Relaxed structures from a DFT study of Sn on Ir's site at the 1/2⟨110⟩ 60° dislocation in Ir (Fm-3m)

They can include metastable forms and reference structures, such as a clean host or a free molecule. Learned potentials proposed many of the starting structures, and made any amorphous part.

The defect in the dipole's cell (Ir629Sn), relaxed in PBEsol with the first 420 atoms held:
630
Lattice="41.2196 0 -0.6772 1.2199 26.5685 0.7014 0 0 8.1259" pbc="T T T"
Ir 24.336 1.26 -0.314
Ir 35.643 3.057 -0.193
Ir 30.854 3.17 -0.224
Ir 26.027 3.374 -0.24
Ir 32.51 5.323 -0.163
Ir 27.737 5.492 -0.171
Ir 22.82 5.698 -0.175
Ir 40.429 3.069 -0.131
Ir 37.247 5.254 -0.142
Ir 34.148 7.5 -0.118
Ir 38.822 7.468 -0.115
Ir 29.502 7.641 -0.119
Ir 24.94 7.872 -0.109
Ir 20.484 8.04 -0.073
Ir 26.536 10.019 -0.053
Ir 16.011 7.983 0.024
Ir 21.998 10.23 -0.01
Ir 23.564 12.403 0.025
Ir 17.475 10.246 0.074
Ir 19.005 12.484 0.07
Ir 15.953 14.682 0.139
Ir 20.551 14.695 0.09
Ir 22.118 16.889 0.12
Ir 12.946 10.178 0.213
Ir 14.444 12.432 0.158
Ir 11.351 14.57 0.23
Ir 23.715 19.074 0.159
Ir 11.497 7.925 0.259
Ir 9.859 12.287 0.304
Ir 23.893 25.694 0.313
Ir 8.376 9.992 0.387
Ir 5.27 12.09 0.448
Ir 6.76 14.384 0.36
Ir 2.274 7.549 0.544
Ir 6.922 7.704 0.468
Ir 3.773 9.811 0.503
Ir 2.463 0.949 0.604
Ir 3.997 3.19 0.607
Ir 0.762 5.301 0.563
Ir 5.506 5.436 0.586
Ir 7.292 1.122 0.678
Ir 8.803 3.365 0.669
Ir 10.305 5.602 0.677
Ir 12.145 1.304 0.775
Ir 17.028 1.386 0.948
Ir 13.699 3.519 0.879
Ir 21.9 1.357 1.022
Ir 18.641 3.585 1.041
Ir 26.766 1.15 1.052
Ir 33.252 3.097 1.143
Ir 28.447 3.265 1.122
Ir 23.597 3.489 1.104
Ir 15.245 5.711 1.092
Ir 38.034 3.048 1.187
Ir 34.88 5.274 1.2
Ir 39.614 5.263 1.228
Ir 30.131 5.398 1.186
Ir 25.317 5.599 1.183
Ir 20.22 5.746 1.175
Ir 36.484 7.469 1.239
Ir 41.159 7.496 1.235
Ir 31.819 7.558 1.235
Ir 27.206 7.746 1.238
Ir 18.258 8.008 1.315
Ir 22.705 7.995 1.259
Ir 24.265 10.141 1.319
Ir 19.733 10.259 1.379
Ir 25.842 12.299 1.363
Ir 21.284 12.469 1.398
Ir 22.851 14.649 1.43
Ir 5.482 23.209 1.39
Ir 6.988 25.452 1.382
Ir 13.752 7.978 1.495
Ir 15.216 10.219 1.49
Ir 16.726 12.467 1.462
Ir 13.652 14.636 1.533
Ir 18.251 14.704 1.465
Ir 15.171 16.891 1.512
Ir 19.802 16.921 1.481
Ir 12.038 19.034 1.535
Ir 16.707 19.131 1.51
Ir 21.382 19.122 1.511
Ir 8.789 21.141 1.481
Ir 13.537 21.285 1.504
Ir 18.272 21.353 1.531
Ir 10.291 23.387 1.456
Ir 15.081 23.522 1.514
Ir 11.82 25.629 1.454
Ir 12.154 12.372 1.579
Ir 9.054 14.484 1.645
Ir 10.546 16.768 1.584
Ir 7.398 18.868 1.626
Ir 23.007 21.306 1.554
Ir 24.653 23.467 1.613
Ir 19.867 23.557 1.579
Ir 16.652 25.742 1.564
Ir 21.483 25.749 1.647
Ir 9.222 7.81 1.74
Ir 10.664 10.097 1.656
Ir 7.565 12.187 1.735
Ir 5.95 16.577 1.71
Ir 26.309 25.604 1.682
Ir 6.079 9.893 1.807
Ir 4.466 14.286 1.794
Ir 0.049 0.886 1.904
Ir 1.602 3.119 1.934
Ir 3.131 5.362 1.928
Ir 4.603 7.618 1.871
Ir 1.461 9.747 1.895
Ir 2.972 12.011 1.86
Ir 4.875 1.031 1.997
Ir 6.399 3.274 1.99
Ir 7.892 5.521 1.958
Ir 9.719 1.218 2.072
Ir 11.224 3.461 2.081
Ir 14.583 1.353 2.225
Ir 19.468 1.397 2.347
Ir 16.165 3.555 2.34
Ir 12.782 5.647 2.277
Ir 24.336 1.26 2.395
Ir 21.138 3.581 2.435
Ir 35.643 3.057 2.515
Ir 30.854 3.17 2.485
Ir 26.027 3.374 2.469
Ir 32.51 5.323 2.546
Ir 27.737 5.492 2.538
Ir 17.706 5.741 2.507
Ir 22.82 5.698 2.534
Ir 40.429 3.069 2.577
Ir 37.247 5.254 2.567
Ir 34.148 7.5 2.59
Ir 38.822 7.468 2.594
Ir 29.502 7.641 2.589
Ir 24.94 7.872 2.6
Ir 20.484 8.04 2.636
Ir 16.011 7.983 2.732
Ir 26.536 10.019 2.656
Ir 21.998 10.23 2.698
Ir 23.564 12.403 2.733
Ir 4.559 25.355 2.693
Ir 17.475 10.246 2.783
Ir 19.005 12.484 2.778
Ir 15.953 14.682 2.848
Ir 20.551 14.695 2.799
Ir 17.486 16.921 2.847
Ir 22.118 16.889 2.828
Ir 6.395 21.055 2.807
Ir 11.166 21.22 2.848
Ir 7.888 23.301 2.78
Ir 12.688 23.464 2.837
Ir 9.407 25.544 2.772
Ir 12.946 10.178 2.922
Ir 14.444 12.432 2.867
Ir 11.351 14.57 2.938
Ir 12.857 16.839 2.896
Ir 9.711 18.96 2.923
Ir 14.371 19.093 2.871
Ir 19.045 19.142 2.863
Ir 23.715 19.074 2.867
Ir 15.905 21.333 2.87
Ir 20.639 21.343 2.898
Ir 17.475 23.554 2.904
Ir 14.233 25.7 2.857
Ir 11.497 7.925 2.968
Ir 9.859 12.287 3.013
Ir 8.244 16.68 2.993
Ir 22.258 23.529 2.953
Ir 23.893 25.694 3.022
Ir 19.07 25.762 2.969
Ir 8.376 9.992 3.096
Ir 6.76 14.384 3.069
Ir 5.106 18.754 3.079
Ir 6.922 7.704 3.177
Ir 3.773 9.811 3.212
Ir 5.27 12.09 3.156
Ir 2.463 0.949 3.312
Ir 3.997 3.19 3.316
Ir 0.762 5.301 3.272
Ir 5.506 5.436 3.295
Ir 2.274 7.549 3.253
Ir 7.292 1.122 3.386
Ir 8.803 3.365 3.377
Ir 10.305 5.602 3.386
Ir 12.145 1.304 3.484
Ir 13.699 3.519 3.587
Ir 17.028 1.386 3.657
Ir 21.9 1.357 3.731
Ir 18.641 3.585 3.749
Ir 26.766 1.15 3.761
Ir 28.447 3.265 3.831
Ir 23.597 3.489 3.813
Ir 15.245 5.711 3.801
Ir 38.034 3.048 3.895
Ir 33.252 3.097 3.852
Ir 34.88 5.274 3.908
Ir 39.614 5.263 3.937
Ir 30.131 5.398 3.894
Ir 25.317 5.599 3.892
Ir 20.22 5.746 3.883
Ir 36.484 7.469 3.947
Ir 41.159 7.496 3.944
Ir 31.819 7.558 3.943
Ir 27.206 7.746 3.947
Ir 18.258 8.008 4.023
Ir 22.705 7.995 3.968
Ir 24.265 10.141 4.028
Ir 19.733 10.259 4.088
Ir 25.842 12.299 4.071
Ir 21.284 12.469 4.106
Ir 22.851 14.649 4.139
Ir 5.482 23.209 4.098
Ir 6.988 25.452 4.091
Ir 13.752 7.978 4.203
Ir 15.216 10.219 4.199
Ir 16.726 12.467 4.17
Ir 13.652 14.636 4.241
Ir 18.251 14.704 4.174
Ir 15.171 16.891 4.221
Ir 19.802 16.921 4.19
Ir 12.038 19.034 4.244
Ir 16.707 19.132 4.218
Ir 21.382 19.122 4.219
Ir 8.789 21.141 4.19
Ir 13.537 21.285 4.213
Ir 18.272 21.353 4.239
Ir 10.291 23.387 4.164
Ir 15.081 23.522 4.222
Ir 11.82 25.629 4.163
Ir 12.154 12.372 4.288
Ir 10.546 16.768 4.292
Ir 7.398 18.868 4.335
Ir 23.007 21.306 4.263
Ir 24.653 23.467 4.322
Ir 19.867 23.557 4.287
Ir 16.652 25.742 4.273
Ir 9.222 7.81 4.449
Ir 10.664 10.097 4.365
Ir 7.565 12.187 4.444
Ir 9.054 14.484 4.353
Ir 5.95 16.577 4.419
Ir 26.309 25.604 4.39
Ir 21.483 25.749 4.355
Ir 6.079 9.893 4.516
Ir 4.466 14.286 4.503
Ir 0.049 0.886 4.613
Ir 1.602 3.119 4.642
Ir 3.131 5.362 4.637
Ir 4.603 7.618 4.579
Ir 1.461 9.747 4.604
Ir 2.972 12.011 4.569
Ir 4.875 1.031 4.705
Ir 6.399 3.274 4.699
Ir 7.892 5.521 4.667
Ir 9.719 1.218 4.78
Ir 11.224 3.461 4.79
Ir 14.583 1.353 4.933
Ir 16.165 3.555 5.048
Ir 12.782 5.647 4.985
Ir 24.336 1.26 5.103
Ir 19.468 1.397 5.056
Ir 21.138 3.581 5.144
Ir 35.643 3.057 5.224
Ir 30.854 3.17 5.194
Ir 26.027 3.374 5.178
Ir 27.737 5.492 5.246
Ir 17.706 5.741 5.216
Ir 22.82 5.698 5.243
Ir 40.429 3.069 5.286
Ir 32.51 5.323 5.254
Ir 37.247 5.254 5.275
Ir 34.148 7.5 5.299
Ir 38.822 7.468 5.302
Ir 29.502 7.641 5.298
Ir 24.94 7.872 5.308
Ir 20.484 8.04 5.344
Ir 16.011 7.983 5.441
Ir 26.536 10.019 5.365
Ir 21.998 10.23 5.407
Ir 23.564 12.403 5.442
Ir 4.559 25.355 5.402
Ir 17.475 10.246 5.492
Ir 19.005 12.484 5.487
Ir 20.551 14.695 5.508
Ir 22.118 16.889 5.537
Ir 6.395 21.055 5.516
Ir 7.888 23.301 5.489
Ir 12.688 23.464 5.546
Ir 9.407 25.544 5.481
Ir 12.946 10.178 5.63
Ir 14.444 12.432 5.576
Ir 11.351 14.57 5.647
Ir 15.953 14.682 5.556
Ir 12.857 16.839 5.605
Ir 17.486 16.921 5.556
Ir 9.711 18.96 5.631
Ir 14.371 19.093 5.58
Ir 19.045 19.142 5.572
Ir 23.715 19.074 5.576
Ir 11.166 21.22 5.557
Ir 15.905 21.333 5.579
Ir 20.639 21.343 5.607
Ir 17.475 23.554 5.613
Ir 14.233 25.7 5.565
Ir 11.497 7.925 5.676
Ir 9.859 12.287 5.722
Ir 8.244 16.68 5.702
Ir 22.258 23.529 5.662
Ir 23.893 25.694 5.73
Ir 19.07 25.762 5.678
Ir 8.376 9.992 5.804
Ir 6.76 14.384 5.778
Ir 5.106 18.754 5.788
Ir 6.922 7.704 5.885
Ir 3.773 9.811 5.921
Ir 5.27 12.09 5.865
Ir 2.463 0.949 6.021
Ir 3.997 3.19 6.024
Ir 0.762 5.301 5.981
Ir 5.506 5.436 6.003
Ir 2.274 7.549 5.961
Ir 7.292 1.122 6.095
Ir 8.803 3.365 6.086
Ir 10.305 5.602 6.094
Ir 12.145 1.304 6.192
Ir 13.699 3.519 6.296
Ir 17.028 1.386 6.366
Ir 21.9 1.357 6.439
Ir 26.766 1.15 6.47
Ir 28.447 3.265 6.539
Ir 23.597 3.489 6.521
Ir 18.641 3.585 6.458
Ir 15.245 5.711 6.509
Ir 38.034 3.048 6.604
Ir 33.252 3.097 6.561
Ir 34.88 5.274 6.617
Ir 39.614 5.263 6.645
Ir 30.131 5.398 6.603
Ir 25.317 5.599 6.6
Ir 20.22 5.746 6.592
Ir 36.484 7.469 6.656
Ir 41.159 7.496 6.652
Ir 31.819 7.558 6.652
Ir 27.206 7.746 6.655
Ir 18.258 8.008 6.732
Ir 22.705 7.995 6.677
Ir 24.265 10.141 6.737
Ir 19.733 10.259 6.796
Ir 25.842 12.299 6.78
Ir 21.284 12.469 6.815
Ir 22.851 14.649 6.848
Ir 5.482 23.209 6.807
Ir 6.988 25.452 6.799
Ir 13.752 7.978 6.912
Ir 15.216 10.219 6.908
Ir 16.726 12.467 6.879
Ir 18.251 14.704 6.882
Ir 15.171 16.891 6.929
Ir 19.802 16.921 6.899
Ir 16.707 19.132 6.927
Ir 21.382 19.122 6.928
Ir 8.789 21.141 6.899
Ir 13.537 21.285 6.922
Ir 18.272 21.353 6.948
Ir 10.291 23.387 6.873
Ir 15.081 23.522 6.931
Ir 11.82 25.629 6.871
Ir 12.154 12.372 6.997
Ir 13.652 14.636 6.95
Ir 10.546 16.768 7.001
Ir 7.398 18.868 7.043
Ir 12.038 19.034 6.952
Ir 23.007 21.306 6.971
Ir 24.653 23.467 7.03
Ir 19.867 23.557 6.996
Ir 16.652 25.742 6.982
Ir 10.664 10.097 7.074
Ir 9.054 14.484 7.062
Ir 5.95 16.577 7.128
Ir 26.309 25.604 7.099
Ir 21.483 25.749 7.064
Ir 9.222 7.81 7.158
Ir 6.079 9.893 7.224
Ir 7.565 12.187 7.153
Ir 4.466 14.286 7.211
Ir 0.049 0.886 7.322
Ir 3.131 5.362 7.346
Ir 4.603 7.618 7.288
Ir 1.461 9.747 7.313
Ir 2.972 12.011 7.277
Ir 4.875 1.031 7.414
Ir 1.602 3.119 7.351
Ir 6.399 3.274 7.407
Ir 7.892 5.521 7.376
Ir 9.719 1.218 7.489
Ir 11.224 3.461 7.498
Ir 14.583 1.353 7.642
Ir 12.782 5.647 7.694
Ir 19.468 1.397 7.765
Ir 16.165 3.555 7.757
Ir 21.138 3.581 7.852
Ir 17.706 5.741 7.925
Ir 4.559 25.355 8.11
Ir 6.395 21.055 8.225
Ir 7.888 23.301 8.198
Ir 9.407 25.544 8.19
Ir 12.857 16.839 8.313
Ir 17.486 16.921 8.265
Ir 9.711 18.96 8.34
Ir 14.371 19.093 8.289
Ir 19.045 19.142 8.28
Ir 11.166 21.22 8.266
Ir 15.905 21.333 8.287
Ir 20.639 21.343 8.316
Ir 12.688 23.464 8.254
Ir 17.475 23.554 8.321
Ir 14.233 25.7 8.274
Ir 8.244 16.68 8.411
Ir 22.258 23.529 8.371
Ir 19.07 25.762 8.387
Ir 5.106 18.754 8.497
Ir 34.021 0.876 -0.259
Ir 29.189 1.041 -0.291
Ir 38.854 0.859 -0.189
Ir 35.734 9.692 -0.086
Ir 40.367 9.7 -0.111
Ir 31.112 9.805 -0.073
Ir 37.293 11.896 -0.064
Ir 38.823 14.13 -0.056
Ir 40.339 16.377 -0.076
Ir 41.807 18.625 -0.056
Ir 32.692 11.974 -0.036
Ir 28.117 12.179 -0.007
Ir 34.264 14.15 -0.003
Ir 29.704 14.345 0.033
Ir 35.827 16.324 0.003
Ir 25.144 14.569 0.063
Ir 31.282 16.499 0.08
Ir 26.725 16.739 0.108
Ir 32.853 18.631 0.112
Ir 37.318 18.574 0.072
Ir 28.332 18.901 0.162
Ir 35.269 20.947 0.182
Ir 30.181 21.046 0.212
Ir 25.383 21.24 0.206
Ir 40.246 20.882 0.27
Ir 31.901 23.16 0.291
Ir 27.056 23.379 0.269
Ir 28.732 25.497 0.339
Ir 3.664 16.477 0.445
Ir 36.873 23.046 0.354
Ir 38.475 25.226 0.431
Ir 33.594 25.29 0.371
Ir 2.172 14.21 0.515
Ir 41.785 23.075 0.469
Ir 0.671 11.951 0.552
Ir 31.608 0.945 1.076
Ir 36.434 0.85 1.122
Ir 33.42 9.734 1.275
Ir 38.052 9.678 1.258
Ir 28.818 9.905 1.289
Ir 34.99 11.923 1.307
Ir 39.591 11.912 1.263
Ir 30.401 12.074 1.333
Ir 36.546 14.116 1.329
Ir 41.104 14.158 1.253
Ir 38.072 16.357 1.335
Ir 3.972 20.984 1.343
Ir 2.135 25.279 1.272
Ir 31.977 14.212 1.372
Ir 27.428 14.465 1.404
Ir 33.543 16.353 1.405
Ir 29.012 16.628 1.449
Ir 39.543 18.625 1.398
Ir 24.426 16.828 1.468
Sn 35.068 18.687 1.494
Ir 30.625 18.781 1.506
Ir 26.034 19 1.514
Ir 32.629 20.933 1.571
Ir 37.77 20.871 1.592
Ir 27.769 21.152 1.566
Ir 29.47 23.272 1.632
Ir 39.331 23.048 1.745
Ir 34.349 23.053 1.659
Ir 31.159 25.387 1.705
Ir 36.032 25.226 1.75
Ir 40.915 25.244 1.849
Ir 1.385 16.408 1.884
Ir 2.837 18.653 1.852
Ir 34.02 0.877 2.45
Ir 29.19 1.042 2.417
Ir 1.479 20.936 2.43
Ir 38.856 0.86 2.521
Ir 35.734 9.691 2.622
Ir 40.367 9.7 2.597
Ir 31.112 9.805 2.635
Ir 37.293 11.893 2.64
Ir 40.338 16.376 2.631
Ir 41.808 18.621 2.645
Ir 32.691 11.972 2.677
Ir 28.117 12.179 2.701
Ir 38.823 14.129 2.653
Ir 34.264 14.152 2.709
Ir 29.705 14.346 2.744
Ir 35.82 16.325 2.737
Ir 3.047 23.115 2.667
Ir 25.144 14.57 2.772
Ir 31.282 16.5 2.787
Ir 26.725 16.739 2.815
Ir 37.322 18.576 2.813
Ir 32.834 18.641 2.888
Ir 28.333 18.9 2.863
Ir 30.181 21.045 2.923
Ir 25.382 21.24 2.916
Ir 40.247 20.883 2.985
Ir 35.278 20.962 3.006
Ir 31.902 23.158 2.994
Ir 27.056 23.378 2.979
Ir 28.732 25.497 3.048
Ir 36.886 23.048 3.059
Ir 38.481 25.23 3.141
Ir 33.594 25.29 3.074
Ir 2.172 14.21 3.224
Ir 3.664 16.476 3.153
Ir 41.786 23.074 3.18
Ir 0.671 11.951 3.26
Ir 31.606 0.947 3.785
Ir 36.435 0.851 3.831
Ir 33.42 9.734 3.984
Ir 38.051 9.681 3.969
Ir 28.818 9.904 3.998
Ir 34.991 11.914 4.015
Ir 39.592 11.909 3.971
Ir 30.399 12.069 4.043
Ir 36.548 14.108 4.04
Ir 41.104 14.158 3.96
Ir 38.082 16.347 4.046
Ir 2.134 25.279 3.982
Ir 31.984 14.233 4.079
Ir 27.428 14.464 4.113
Ir 33.557 16.404 4.115
Ir 39.56 18.611 4.098
Ir 3.972 20.985 4.052
Ir 29.008 16.624 4.158
Ir 24.426 16.827 4.177
Ir 35.074 18.593 4.245
Ir 30.594 18.777 4.22
Ir 26.035 19.001 4.223
Ir 37.778 20.865 4.3
Ir 32.658 20.95 4.28
Ir 27.771 21.151 4.274
Ir 29.473 23.273 4.341
Ir 34.333 23.081 4.376
Ir 31.159 25.389 4.413
Ir 39.323 23.047 4.455
Ir 36.033 25.228 4.458
Ir 1.387 16.409 4.592
Ir 2.839 18.652 4.561
Ir 40.912 25.243 4.558
Ir 29.188 1.041 5.126
Ir 1.487 20.935 5.139
Ir 34.019 0.879 5.159
Ir 38.851 0.857 5.229
Ir 35.735 9.687 5.331
Ir 40.367 9.702 5.306
Ir 31.113 9.806 5.344
Ir 40.344 16.369 5.339
Ir 37.29 11.907 5.35
Ir 32.692 11.979 5.383
Ir 28.117 12.18 5.41
Ir 34.263 14.15 5.416
Ir 38.829 14.125 5.36
Ir 35.826 16.336 5.437
Ir 41.792 18.627 5.365
Ir 3.048 23.116 5.375
Ir 29.707 14.347 5.452
Ir 25.144 14.57 5.481
Ir 31.282 16.504 5.497
Ir 26.723 16.741 5.525
Ir 37.317 18.579 5.504
Ir 32.841 18.655 5.56
Ir 28.345 18.9 5.578
Ir 30.18 21.048 5.63
Ir 25.381 21.241 5.624
Ir 35.19 20.894 5.654
Ir 40.239 20.887 5.69
Ir 31.893 23.162 5.706
Ir 27.056 23.379 5.687
Ir 36.834 23.029 5.765
Ir 38.466 25.219 5.849
Ir 33.596 25.287 5.783
Ir 28.732 25.497 5.757
Ir 2.172 14.21 5.932
Ir 3.663 16.476 5.862
Ir 41.788 23.073 5.888
Ir 0.671 11.951 5.969
Ir 31.606 0.948 6.494
Ir 36.434 0.85 6.54
Ir 33.42 9.733 6.692
Ir 38.051 9.682 6.675
Ir 28.818 9.904 6.706
Ir 34.99 11.915 6.724
Ir 39.591 11.91 6.681
Ir 30.399 12.068 6.749
Ir 36.548 14.106 6.74
Ir 41.104 14.158 6.672
Ir 38.086 16.348 6.747
Ir 2.134 25.278 6.69
Ir 31.982 14.232 6.791
Ir 27.428 14.464 6.822
Ir 33.554 16.399 6.829
Ir 35.086 18.554 6.83
Ir 39.556 18.618 6.809
Ir 3.971 20.985 6.76
Ir 29.007 16.624 6.868
Ir 24.426 16.827 6.886
Ir 30.6 18.779 6.93
Ir 26.034 19 6.931
Ir 32.643 20.946 6.987
Ir 37.772 20.87 7.01
Ir 27.771 21.151 6.983
Ir 29.473 23.273 7.05
Ir 34.325 23.082 7.082
Ir 31.159 25.389 7.122
Ir 39.329 23.046 7.161
Ir 36.03 25.225 7.167
Ir 1.387 16.41 7.301
Ir 2.84 18.652 7.265
Ir 40.914 25.244 7.266
Ir 1.49 20.937 7.85
Ir 3.051 23.117 8.085
